Relaxed structures from a DFT study of the aqueous cleavage of the Hf-O bond of Hf(OH)3-OHf(OH)3 (a cluster model of HfO2) by acid hydrolysis with H3O⁺; 3 further explicit waters, hydrolysis

They can include metastable forms and fragments. Learned potentials proposed many of the starting structures.

The reactants' complex (15 H, 2 Hf and 11 O atoms, charge +1, singlet), relaxed in B3LYP-D4 in a continuum of water:
28
pbc="F F F"
O 1.86 -3.239 0.916
Hf 0.906 -1.518 0.984
O 1.1 -1.071 2.934
O -1.034 -2.611 1.646
O -0.435 0.169 0.672
Hf -0.98 1.54 -0.929
O -0.534 3.181 0.652
O 1.266 1.667 -1.004
O -1.183 -0.113 -2.112
O -0.005 -2.111 -1
O -2.877 1.783 -0.349
O 2.362 -0.332 0.17
O -0.909 2.908 -2.393
H 2.117 -4.123 0.639
H 1.185 -1.707 3.657
H -1.657 -2.868 0.947
H 0.545 -2.618 -1.616
H 1.788 0.896 -0.587
H -1.181 -0.057 -3.078
H -0.468 -1.372 -1.526
H -1.085 3.191 1.452
H 1.692 1.907 -1.84
H -3.312 2.506 0.12
H -0.973 0.339 1.461
H 0.384 3.272 0.956
H 3.174 -0.7 -0.206
H -1.567 -2.187 2.34
H -0.177 3.27 -2.908

The products' complex (15 H, 2 Hf and 11 O atoms, charge +1, singlet), relaxed in B3LYP-D4 in a continuum of water:
28
pbc="F F F"
O -1.641 0.355 -1.745
Hf -0.234 1.839 -1.937
O -1.434 3.371 -1.783
O 0.61 2.293 -3.712
O 1.087 0.017 -2.129
Hf 0.289 -1.842 1.321
O 0.678 -2.07 -0.666
O -1.435 -0.568 0.67
O -0.842 -3.436 1.661
O -0.432 -1.018 3.35
O 1.311 0.155 1.302
O 0.856 2.168 -0.236
O 1.968 -2.547 2.133
H -2.567 0.567 -1.935
H -2.037 4.117 -1.724
H 0.414 3.135 -4.147
H 0.277 -2.774 -1.195
H -1.794 0.11 1.262
H -1.786 -3.631 1.609
H -1.323 -1.255 3.658
H -0.323 -0.07 3.529
H -1.541 -0.228 -0.283
H 2.242 0.203 1.566
H 0.938 -0.81 -1.554
H 1.118 0.959 0.704
H 0.705 2.982 0.266
H 2.853 -2.171 2.22
H 2.045 0.147 -2.203
